Relaxed crystal structures

Mn2GaAl (P4/mmm), relaxed in r2SCAN:
{"group": "P4/mmm", "cell": {"a": 3.915, "c": 3.646}, "sites": [["Mn", "2e", 0, 0.5, 0.5], ["Ga", "1a", 0, 0, 0], ["Al", "1c", 0.5, 0.5, 0]]}

Mn4Ga3Ge (P4/mmm), relaxed in r2SCAN:
{"group": "P4/mmm", "cell": {"a": 5.58, "c": 3.645}, "sites": [["Mn", "4k", 0.25, 0.25, 0.5], ["Ge", "1a", 0, 0, 0], ["Ga", "1c", 0.5, 0.5, 0], ["Ga", "2f", 0, 0.5, 0]]}

Mn5Ga2Al (P4/mmm), relaxed in r2SCAN:
{"group": "P4/mmm", "cell": {"a": 3.861, "c": 7.302}, "sites": [["Mn", "4i", 0, 0.5, 0.248], ["Mn", "1b", 0, 0, 0.5], ["Ga", "1a", 0, 0, 0], ["Ga", "1c", 0.5, 0.5, 0], ["Al", "1d", 0.5, 0.5, 0.5]]}

Mn3Ga2 (I4/mmm), relaxed in r2SCAN:
{"group": "I4/mmm", "cell": {"a": 2.818, "c": 17.898}, "sites": [["Mn", "2a", 0, 0, 0], ["Mn", "4e", 0, 0, 0.1999], ["Ga", "4e", 0, 0, 0.3999]]}

Mn4Ga (R-3m), relaxed in r2SCAN:
{"group": "R-3m", "cell": {"a": 4.352, "c": 13.326}, "sites": [["Ga", "3a", 0, 0, 0], ["Mn", "6c", 0, 0, 0.2016], ["Mn", "6c", 0, 0, 0.4006]]}

Mn9Ga5Al2 (P4/mmm), relaxed in r2SCAN:
{"group": "P4/mmm", "cell": {"a": 3.931, "c": 14.494}, "sites": [["Mn", "1a", 0, 0, 0], ["Mn", "4i", 0, 0.5, 0.1265], ["Mn", "4i", 0, 0.5, 0.375], ["Ga", "1c", 0.5, 0.5, 0], ["Ga", "2g", 0, 0, 0.2495], ["Ga", "2h", 0.5, 0.5, 0.2502], ["Al", "1b", 0, 0, 0.5], ["Al", "1d", 0.5, 0.5, 0.5]]}

Mn9Ga4Al3 (P4/mmm), relaxed in r2SCAN:
{"group": "P4/mmm", "cell": {"a": 3.926, "c": 14.496}, "sites": [["Mn", "1a", 0, 0, 0], ["Mn", "4i", 0, 0.5, 0.1269], ["Mn", "4i", 0, 0.5, 0.3751], ["Al", "1c", 0.5, 0.5, 0], ["Ga", "2g", 0, 0, 0.2497], ["Ga", "2h", 0.5, 0.5, 0.2502], ["Al", "1b", 0, 0, 0.5], ["Al", "1d", 0.5, 0.5, 0.5]]}

Mn7Ga3Al2 (P4/mmm), relaxed in r2SCAN:
{"group": "P4/mmm", "cell": {"a": 3.938, "c": 21.621}, "sites": [["Mn", "4i", 0, 0.5, 0.0836], ["Mn", "4i", 0, 0.5, 0.2488], ["Mn", "4i", 0, 0.5, 0.4176], ["Mn", "2g", 0, 0, 0.3333], ["Al", "2h", 0.5, 0.5, 0.3332], ["Al", "1a", 0, 0, 0], ["Al", "1c", 0.5, 0.5, 0], ["Ga", "2g", 0, 0, 0.1673], ["Ga", "2h", 0.5, 0.5, 0.1669], ["Ga", "1b", 0, 0, 0.5], ["Ga", "1d", 0.5, 0.5, 0.5]]}
